Relaxed structures from a DFT study of one Sc atom on free-standing monolayer h-BN with a divacancy

They can include metastable forms and reference structures, such as a clean host or a free molecule. Learned potentials proposed many of the starting structures, and made any amorphous part.

A slab (B35N35Sc, net moment 1 μB), relaxed in r2SCAN+rVV10:
71
Lattice="14.9964 0 0 -7.4982 12.9873 0 0 0 14" pbc="T T F"
B -3.103 9.002 6.239
N -3.084 10.438 6.204
B -1.849 11.172 6.239
B 4.365 0.338 6.339
B -1.867 6.844 6.327
N -4.365 8.302 6.288
N -1.856 8.283 6.259
N 0.641 8.287 6.322
B -0.607 9.008 6.272
B 9.388 9.037 6.344
N -5.581 10.478 6.316
N -0.604 10.452 6.26
B -4.319 11.151 6.251
B 0.637 11.181 6.331
N -4.367 12.581 6.311
N -1.875 12.616 6.286
B 6.866 0.357 6.35
N 4.347 1.776 6.445
N 6.855 1.802 6.412
B 5.6 2.515 6.445
N -3.128 6.139 6.362
N -0.618 6.124 6.375
N 1.884 6.121 6.419
N 9.365 6.149 6.414
B 0.635 6.843 6.365
B 3.131 6.85 6.442
B 8.12 6.88 6.449
B 10.621 6.862 6.351
N 3.139 8.294 6.424
B 1.889 9.015 6.37
N 1.885 10.46 6.383
N 0.617 12.626 6.366
B 1.819 0.157 6.501
B 9.356 0.366 6.468
N 9.354 1.811 6.503
B 3.073 2.451 6.529
B 8.106 2.53 6.458
N 3.103 3.92 6.519
N -1.893 3.985 6.54
N 0.628 3.964 6.515
N 5.61 3.961 6.487
N 8.108 3.977 6.471
N 10.606 3.98 6.501
B -0.628 4.683 6.478
B 1.872 4.675 6.476
B 4.357 4.67 6.497
B 6.86 4.697 6.48
B 9.359 4.702 6.458
B 11.859 4.7 6.462
N 4.379 6.13 6.489
N 6.872 6.148 6.49
B 5.632 6.878 6.501
N 5.654 8.34 6.528
N 8.133 8.334 6.452
B 4.385 9.027 6.485
B 6.912 9.1 6.538
N 4.378 10.461 6.528
B 3.127 11.189 6.489
B 8.272 11.333 6.509
N 3.099 12.633 6.549
N 1.799 1.679 6.61
B 10.606 2.534 6.578
N 6.943 10.589 6.619
N 11.846 1.818 6.745
B 0.593 2.524 6.686
B 5.608 11.21 6.698
B 11.836 0.364 6.766
B 13.101 2.554 6.759
N -0.645 1.911 6.978
N 5.519 12.59 6.989
Sc 14.706 0.17 7.796

A slab (B35N35Sc, net moment 1 μB), relaxed in r2SCAN+rVV10:
71
Lattice="14.9964 0 0 -7.4982 12.9873 0 0 0 14" pbc="T T F"
B -3.101 9.001 6.24
N -3.083 10.438 6.203
N -0.603 10.451 6.243
B -1.848 11.171 6.227
B 4.367 0.338 6.323
B 6.867 0.356 6.33
B -1.865 6.843 6.322
B 10.624 6.86 6.347
N -4.363 8.301 6.292
N -1.855 8.282 6.253
N 0.643 8.286 6.307
B -0.605 9.006 6.26
N -5.576 10.475 6.343
B -4.319 11.15 6.256
B 0.639 11.18 6.31
N -4.367 12.582 6.295
N -1.874 12.615 6.271
N 0.619 12.624 6.343
B 9.358 0.364 6.445
N 4.35 1.776 6.429
N 6.858 1.801 6.389
B 5.603 2.514 6.425
B 8.109 2.529 6.436
B 9.362 4.7 6.444
N -3.125 6.136 6.357
N -0.616 6.122 6.37
N 1.886 6.12 6.409
N 9.368 6.147 6.406
B 0.637 6.841 6.356
B 3.133 6.848 6.426
B 8.123 6.878 6.441
N 3.14 8.292 6.405
B 1.891 9.013 6.351
B 9.391 9.035 6.356
N 1.887 10.458 6.36
B 1.82 0.166 6.471
N 9.357 1.81 6.482
B 3.078 2.452 6.522
N 3.106 3.919 6.512
N -1.89 3.983 6.54
N 0.63 3.963 6.516
N 5.613 3.96 6.469
N 8.11 3.975 6.451
N 10.609 3.978 6.489
B -0.626 4.682 6.477
B 1.875 4.674 6.471
B 4.36 4.67 6.483
B 6.863 4.696 6.461
B 11.862 4.698 6.457
N 4.381 6.128 6.474
N 6.875 6.146 6.475
B 5.634 6.877 6.486
N 5.656 8.337 6.512
N 8.135 8.332 6.453
B 4.387 9.025 6.467
B 6.913 9.097 6.531
N 4.379 10.458 6.51
B 3.129 11.187 6.468
N 3.101 12.631 6.529
N 1.804 1.679 6.607
B 10.609 2.532 6.564
N 6.942 10.585 6.618
B 8.277 11.328 6.551
N 11.849 1.816 6.736
B 0.595 2.523 6.687
B 5.609 11.206 6.689
B 11.836 0.362 6.753
B 13.105 2.551 6.757
N -0.641 1.908 6.98
N 5.517 12.586 6.981
Sc 14.699 0.158 7.797
